Relaxed structures from a DFT study of MoCp(CO)(NO) adsorbed on Mo(111)

They can include metastable forms and reference structures, such as a clean host or a free molecule. Learned potentials proposed many of the starting structures, and made any amorphous part.

A slab (C6H5Mo109NO2), relaxed in rev-vdW-DF2 with the first 54 atoms held:
123
Lattice="13.3588 0 0 -6.6794 11.5691 0 0 0 27.5" pbc="T T F"
Mo 0 2.571 6
Mo 4.453 2.571 6
Mo 8.906 2.571 6
Mo -2.226 6.427 6
Mo 2.227 6.427 6
Mo 6.679 6.427 6
Mo -4.453 10.284 6
Mo 0 10.284 6
Mo 4.453 10.284 6
Mo 2.227 1.286 6.909
Mo 6.679 1.286 6.909
Mo 11.132 1.286 6.909
Mo 0 5.142 6.909
Mo 4.453 5.142 6.909
Mo 8.906 5.142 6.909
Mo -2.226 8.998 6.909
Mo 2.226 8.998 6.909
Mo 6.679 8.998 6.909
Mo 0 0 7.818
Mo 4.453 0 7.818
Mo 8.906 0 7.818
Mo -2.227 3.856 7.818
Mo 2.226 3.856 7.818
Mo 6.679 3.856 7.818
Mo -4.453 7.713 7.818
Mo 0 7.713 7.818
Mo 4.453 7.713 7.818
Mo 0 2.571 8.727
Mo 4.453 2.571 8.727
Mo 8.906 2.571 8.727
Mo -2.226 6.427 8.727
Mo 2.227 6.427 8.727
Mo 6.679 6.427 8.727
Mo -4.453 10.284 8.727
Mo 0 10.284 8.727
Mo 4.453 10.284 8.727
Mo 2.227 1.286 9.636
Mo 6.679 1.286 9.636
Mo 11.132 1.286 9.636
Mo 0 5.142 9.636
Mo 4.453 5.142 9.636
Mo 8.906 5.142 9.636
Mo -2.226 8.998 9.636
Mo 2.226 8.998 9.636
Mo 6.679 8.998 9.636
Mo 0 0 10.545
Mo 4.453 0 10.545
Mo 8.906 0 10.545
Mo -2.227 3.856 10.545
Mo 2.226 3.856 10.545
Mo 6.679 3.856 10.545
Mo -4.453 7.713 10.545
Mo 0 7.713 10.545
Mo 4.453 7.713 10.545
Mo -0.008 2.577 11.462
Mo 4.456 2.578 11.473
Mo 8.903 2.569 11.469
Mo -2.224 6.42 11.462
Mo 2.232 6.433 11.456
Mo 6.668 6.429 11.474
Mo -4.452 10.286 11.462
Mo 0.007 10.283 11.472
Mo 4.446 10.275 11.471
Mo 2.232 1.281 12.391
Mo 6.687 1.286 12.412
Mo 11.121 1.282 12.382
Mo 0.01 5.146 12.36
Mo 4.44 5.147 12.368
Mo 8.901 5.131 12.383
Mo -2.227 9.001 12.39
Mo 2.226 8.978 12.369
Mo 6.688 9.002 12.365
Mo 0 0.014 13.287
Mo 4.466 0.006 13.304
Mo -2.201 3.872 13.311
Mo 2.22 3.857 13.289
Mo 6.652 3.869 13.312
Mo -4.439 7.704 13.289
Mo 0.005 7.705 13.296
Mo 2.224 11.537 13.313
Mo 4.448 7.721 13.367
Mo 0.02 2.571 14.207
Mo 4.427 2.554 14.234
Mo -2.215 6.436 14.207
Mo 2.21 6.413 14.163
Mo 6.668 6.443 14.209
Mo -0.02 10.258 14.229
Mo 4.464 10.264 14.207
Mo 8.894 2.565 14.252
Mo -4.436 10.291 14.255
Mo 2.212 1.288 15.036
Mo 6.714 1.296 15.043
Mo 11.114 1.284 15.008
Mo 8.892 5.128 15.01
Mo -2.229 8.982 15.034
Mo 6.75 9.035 14.998
Mo 0.017 5.143 15.148
Mo 4.414 5.136 15.068
Mo 2.18 8.982 15.1
Mo 4.463 0 15.742
Mo 13.328 0.01 15.743
Mo 8.911 7.68 15.744
Mo 11.051 3.813 15.768
Mo 6.691 3.891 15.81
Mo 2.29 11.555 15.814
Mo 2.122 3.833 15.889
Mo -0.092 7.602 15.894
Mo 4.748 7.917 16.079
Mo 2.557 6.623 16.83
C 4.648 6.047 16.981
N 3.072 8.603 16.968
O 2.315 9.817 17.096
O 5.336 4.95 17.166
C 0.323 4.422 17.346
C -0.445 5.72 17.355
H -0.225 3.522 17.665
H -1.496 5.675 17.683
C 1.649 4.715 18.006
C 0.452 6.729 18.02
H 2.224 3.917 18.499
H 0.043 7.629 18.503
C 1.577 6.033 18.631
H 2.071 6.322 19.561

A slab (C6H5Mo109NO2), relaxed in rev-vdW-DF2 with the first 54 atoms held:
123
Lattice="13.3588 0 0 -6.6794 11.5691 0 0 0 27.5" pbc="T T F"
Mo 0 2.571 6
Mo 4.453 2.571 6
Mo 8.906 2.571 6
Mo -2.226 6.427 6
Mo 2.227 6.427 6
Mo 6.679 6.427 6
Mo -4.453 10.284 6
Mo 0 10.284 6
Mo 4.453 10.284 6
Mo 2.227 1.286 6.909
Mo 6.679 1.286 6.909
Mo 11.132 1.286 6.909
Mo 0 5.142 6.909
Mo 4.453 5.142 6.909
Mo 8.906 5.142 6.909
Mo -2.226 8.998 6.909
Mo 2.226 8.998 6.909
Mo 6.679 8.998 6.909
Mo 0 0 7.818
Mo 4.453 0 7.818
Mo 8.906 0 7.818
Mo -2.227 3.856 7.818
Mo 2.226 3.856 7.818
Mo 6.679 3.856 7.818
Mo -4.453 7.713 7.818
Mo 0 7.713 7.818
Mo 4.453 7.713 7.818
Mo 0 2.571 8.727
Mo 4.453 2.571 8.727
Mo 8.906 2.571 8.727
Mo -2.226 6.427 8.727
Mo 2.227 6.427 8.727
Mo 6.679 6.427 8.727
Mo -4.453 10.284 8.727
Mo 0 10.284 8.727
Mo 4.453 10.284 8.727
Mo 2.227 1.286 9.636
Mo 6.679 1.286 9.636
Mo 11.132 1.286 9.636
Mo 0 5.142 9.636
Mo 4.453 5.142 9.636
Mo 8.906 5.142 9.636
Mo -2.226 8.998 9.636
Mo 2.226 8.998 9.636
Mo 6.679 8.998 9.636
Mo 0 0 10.545
Mo 4.453 0 10.545
Mo 8.906 0 10.545
Mo -2.227 3.856 10.545
Mo 2.226 3.856 10.545
Mo 6.679 3.856 10.545
Mo -4.453 7.713 10.545
Mo 0 7.713 10.545
Mo 4.453 7.713 10.545
Mo -0.004 2.563 11.465
Mo 4.447 2.574 11.458
Mo 8.907 2.571 11.476
Mo -2.232 6.423 11.466
Mo 2.221 6.431 11.466
Mo 6.682 6.426 11.458
Mo -4.451 10.282 11.459
Mo 0.005 10.285 11.46
Mo 4.448 10.287 11.468
Mo 6.68 1.298 12.332
Mo 2.235 1.278 12.398
Mo 11.13 1.262 12.381
Mo -0.006 5.145 12.404
Mo 8.91 5.133 12.415
Mo 4.443 5.152 12.39
Mo -2.225 8.995 12.39
Mo 2.233 9.001 12.403
Mo 6.681 9.001 12.391
Mo 4.468 0.013 13.269
Mo 8.89 0.028 13.307
Mo 11.129 3.823 13.315
Mo 2.211 3.853 13.3
Mo 6.669 3.859 13.264
Mo -4.449 7.706 13.292
Mo -0.01 7.704 13.298
Mo 4.454 7.725 13.289
Mo -6.671 11.561 13.298
Mo 0.009 2.579 14.219
Mo 4.438 2.571 14.244
Mo 0.008 10.271 14.189
Mo 8.912 2.584 14.298
Mo -2.222 6.412 14.282
Mo 2.236 6.438 14.276
Mo 6.672 6.436 14.261
Mo -4.416 10.302 14.263
Mo 4.429 10.288 14.28
Mo 2.253 1.276 15.031
Mo 6.64 1.327 14.998
Mo -0.022 5.131 15.038
Mo 4.4 5.172 15.008
Mo -2.223 9.03 15.006
Mo 2.206 8.994 15.035
Mo 6.691 9.006 15.008
Mo 11.218 1.201 15.059
Mo 8.897 5.16 15.062
Mo 2.212 3.851 15.745
Mo -4.459 7.731 15.74
Mo -0.013 7.7 15.744
Mo 4.477 7.73 15.743
Mo 11.103 3.838 15.79
Mo 6.621 3.97 15.778
Mo -6.59 11.512 15.768
Mo 8.788 0.03 15.911
Mo -2.113 11.512 15.876
C 9.825 1.804 16.735
N 7.025 0.609 16.942
O 11.102 2.055 17.069
Mo 7.979 2.329 17.338
O 5.852 0.054 17.44
H 6.368 4.872 18.223
H 9.06 4.989 18.535
C 7.012 4.057 18.578
C 8.429 4.149 18.816
H 5.553 2.423 19.091
C 6.569 2.809 19.125
C 8.851 2.955 19.452
C 7.706 2.123 19.643
H 9.874 2.704 19.72
H 7.7 1.131 20.089

A slab (C6H5Mo109NO2), relaxed in rev-vdW-DF2 with the first 54 atoms held:
123
Lattice="13.3588 0 0 -6.6794 11.5691 0 0 0 27.5" pbc="T T F"
Mo 0 2.571 6
Mo 4.453 2.571 6
Mo 8.906 2.571 6
Mo -2.226 6.427 6
Mo 2.227 6.427 6
Mo 6.679 6.427 6
Mo -4.453 10.284 6
Mo 0 10.284 6
Mo 4.453 10.284 6
Mo 2.227 1.286 6.909
Mo 6.679 1.286 6.909
Mo 11.132 1.286 6.909
Mo 0 5.142 6.909
Mo 4.453 5.142 6.909
Mo 8.906 5.142 6.909
Mo -2.226 8.998 6.909
Mo 2.226 8.998 6.909
Mo 6.679 8.998 6.909
Mo 0 0 7.818
Mo 4.453 0 7.818
Mo 8.906 0 7.818
Mo -2.227 3.856 7.818
Mo 2.226 3.856 7.818
Mo 6.679 3.856 7.818
Mo -4.453 7.713 7.818
Mo 0 7.713 7.818
Mo 4.453 7.713 7.818
Mo 0 2.571 8.727
Mo 4.453 2.571 8.727
Mo 8.906 2.571 8.727
Mo -2.226 6.427 8.727
Mo 2.227 6.427 8.727
Mo 6.679 6.427 8.727
Mo -4.453 10.284 8.727
Mo 0 10.284 8.727
Mo 4.453 10.284 8.727
Mo 2.227 1.286 9.636
Mo 6.679 1.286 9.636
Mo 11.132 1.286 9.636
Mo 0 5.142 9.636
Mo 4.453 5.142 9.636
Mo 8.906 5.142 9.636
Mo -2.226 8.998 9.636
Mo 2.226 8.998 9.636
Mo 6.679 8.998 9.636
Mo 0 0 10.545
Mo 4.453 0 10.545
Mo 8.906 0 10.545
Mo -2.227 3.856 10.545
Mo 2.226 3.856 10.545
Mo 6.679 3.856 10.545
Mo -4.453 7.713 10.545
Mo 0 7.713 10.545
Mo 4.453 7.713 10.545
Mo 2.222 6.433 11.448
Mo 0.001 2.581 11.473
Mo 4.456 2.581 11.462
Mo 8.911 2.566 11.458
Mo -2.217 6.428 11.473
Mo 6.671 6.42 11.465
Mo -4.456 10.286 11.463
Mo 0 10.274 11.474
Mo 4.444 10.277 11.473
Mo 2.224 1.286 12.39
Mo 6.692 1.28 12.376
Mo 11.137 1.287 12.407
Mo 0.021 5.149 12.359
Mo 4.441 5.147 12.374
Mo 8.912 5.131 12.383
Mo -2.24 9.005 12.364
Mo 2.23 8.978 12.364
Mo 6.679 9.003 12.391
Mo 4.457 0.019 13.29
Mo 13.349 0.007 13.305
Mo -2.197 3.866 13.305
Mo 2.248 3.874 13.301
Mo 6.662 3.861 13.3
Mo 4.451 7.696 13.321
Mo 8.886 7.7 13.288
Mo 2.231 11.536 13.307
Mo -0.005 7.703 13.365
Mo 8.936 2.55 14.221
Mo 0.044 2.567 14.229
Mo 4.443 2.574 14.203
Mo -2.218 6.442 14.201
Mo 2.226 6.417 14.191
Mo 6.68 6.425 14.223
Mo -0.009 10.26 14.206
Mo 4.483 10.279 14.236
Mo -4.473 10.296 14.261
Mo 2.244 1.299 15.03
Mo 6.71 1.283 15.007
Mo 11.116 1.307 15.038
Mo 8.918 5.1 15.011
Mo -2.301 9.042 14.993
Mo 6.671 8.984 15.035
Mo 0.019 5.098 15.078
Mo 2.255 8.977 15.064
Mo 4.511 5.142 15.165
Mo -0.001 0.006 15.748
Mo 4.474 0.007 15.741
Mo 8.903 7.694 15.734
Mo 6.79 3.755 15.803
Mo -2.25 3.907 15.811
Mo 2.187 11.562 15.806
Mo 4.519 7.675 15.893
Mo 2.359 3.831 15.957
Mo -0.351 7.863 16.089
Mo 1.906 6.571 16.716
C 1.309 8.716 16.945
N -0.069 6.068 16.956
O -0.734 4.789 17.072
O 1.929 9.85 17.151
C 5.061 4.526 17.275
C 4.961 5.99 17.433
C 3.764 3.946 17.687
H 5.989 4.031 17.705
H 5.884 6.543 17.669
C 2.889 5.05 18.127
C 3.664 6.332 18.065
H 3.73 2.963 18.17
H 2.165 4.882 18.931
H 3.646 7.027 18.913

A slab (C6H5Mo109NO2), relaxed in rev-vdW-DF2 with the first 54 atoms held:
123
Lattice="13.3588 0 0 -6.6794 11.5691 0 0 0 27.5" pbc="T T F"
Mo 0 2.571 6
Mo 4.453 2.571 6
Mo 8.906 2.571 6
Mo -2.226 6.427 6
Mo 2.227 6.427 6
Mo 6.679 6.427 6
Mo -4.453 10.284 6
Mo 0 10.284 6
Mo 4.453 10.284 6
Mo 2.227 1.286 6.909
Mo 6.679 1.286 6.909
Mo 11.132 1.286 6.909
Mo 0 5.142 6.909
Mo 4.453 5.142 6.909
Mo 8.906 5.142 6.909
Mo -2.226 8.998 6.909
Mo 2.226 8.998 6.909
Mo 6.679 8.998 6.909
Mo 0 0 7.818
Mo 4.453 0 7.818
Mo 8.906 0 7.818
Mo -2.227 3.856 7.818
Mo 2.226 3.856 7.818
Mo 6.679 3.856 7.818
Mo -4.453 7.713 7.818
Mo 0 7.713 7.818
Mo 4.453 7.713 7.818
Mo 0 2.571 8.727
Mo 4.453 2.571 8.727
Mo 8.906 2.571 8.727
Mo -2.226 6.427 8.727
Mo 2.227 6.427 8.727
Mo 6.679 6.427 8.727
Mo -4.453 10.284 8.727
Mo 0 10.284 8.727
Mo 4.453 10.284 8.727
Mo 2.227 1.286 9.636
Mo 6.679 1.286 9.636
Mo 11.132 1.286 9.636
Mo 0 5.142 9.636
Mo 4.453 5.142 9.636
Mo 8.906 5.142 9.636
Mo -2.226 8.998 9.636
Mo 2.226 8.998 9.636
Mo 6.679 8.998 9.636
Mo 0 0 10.545
Mo 4.453 0 10.545
Mo 8.906 0 10.545
Mo -2.227 3.856 10.545
Mo 2.226 3.856 10.545
Mo 6.679 3.856 10.545
Mo -4.453 7.713 10.545
Mo 0 7.713 10.545
Mo 4.453 7.713 10.545
Mo -0.001 2.566 11.466
Mo 4.461 2.572 11.465
Mo 8.905 2.564 11.468
Mo -2.228 6.429 11.458
Mo 2.226 6.419 11.459
Mo 6.681 6.429 11.459
Mo -4.447 10.281 11.466
Mo -0.001 10.285 11.475
Mo 4.449 10.289 11.46
Mo 2.218 8.99 12.332
Mo 2.228 1.278 12.402
Mo 6.702 1.291 12.381
Mo 11.128 1.289 12.402
Mo -0.002 5.128 12.39
Mo 8.904 5.139 12.39
Mo 4.455 5.152 12.397
Mo -2.218 9.002 12.415
Mo 6.683 8.997 12.39
Mo 4.484 0.012 13.314
Mo 2.238 3.841 13.303
Mo 6.681 3.866 13.298
Mo 11.123 3.85 13.29
Mo -4.449 7.717 13.293
Mo 0.003 7.701 13.265
Mo 4.435 7.72 13.27
Mo 2.21 11.543 13.306
Mo -6.667 11.565 13.298
Mo 4.443 2.572 14.22
Mo 2.234 6.415 14.243
Mo 4.462 10.295 14.186
Mo 8.913 2.545 14.281
Mo -0.01 2.569 14.272
Mo -2.225 6.414 14.254
Mo 6.649 6.445 14.26
Mo -4.442 10.29 14.28
Mo -0.013 10.278 14.303
Mo 2.248 1.268 15.038
Mo 11.149 1.27 15.036
Mo 0.002 5.08 15.009
Mo 8.897 5.144 15.007
Mo 4.448 5.167 15.032
Mo 2.215 8.941 14.999
Mo 6.654 8.982 15.006
Mo 6.71 1.399 15.062
Mo -2.24 8.977 15.058
Mo 2.244 3.84 15.748
Mo 11.105 3.866 15.744
Mo 8.896 7.697 15.742
Mo -6.657 11.565 15.744
Mo 6.683 3.956 15.769
Mo -0.069 7.607 15.784
Mo -2.196 11.548 15.787
Mo 4.454 7.833 15.874
Mo 2.262 11.452 15.908
C 0.211 11.451 16.735
N 2.652 9.636 16.94
O 6.031 0.86 17.069
Mo 0.691 9.596 17.342
O 3.721 8.897 17.436
H -0.92 7.031 18.153
C -0.434 7.938 18.535
H -2.13 9.418 18.598
C -1.099 9.179 18.846
H 1.664 7.259 18.98
C 0.895 8.025 19.061
C -0.171 10.025 19.505
C 1.064 9.32 19.631
H -0.359 11.046 19.828
H 1.982 9.706 20.067
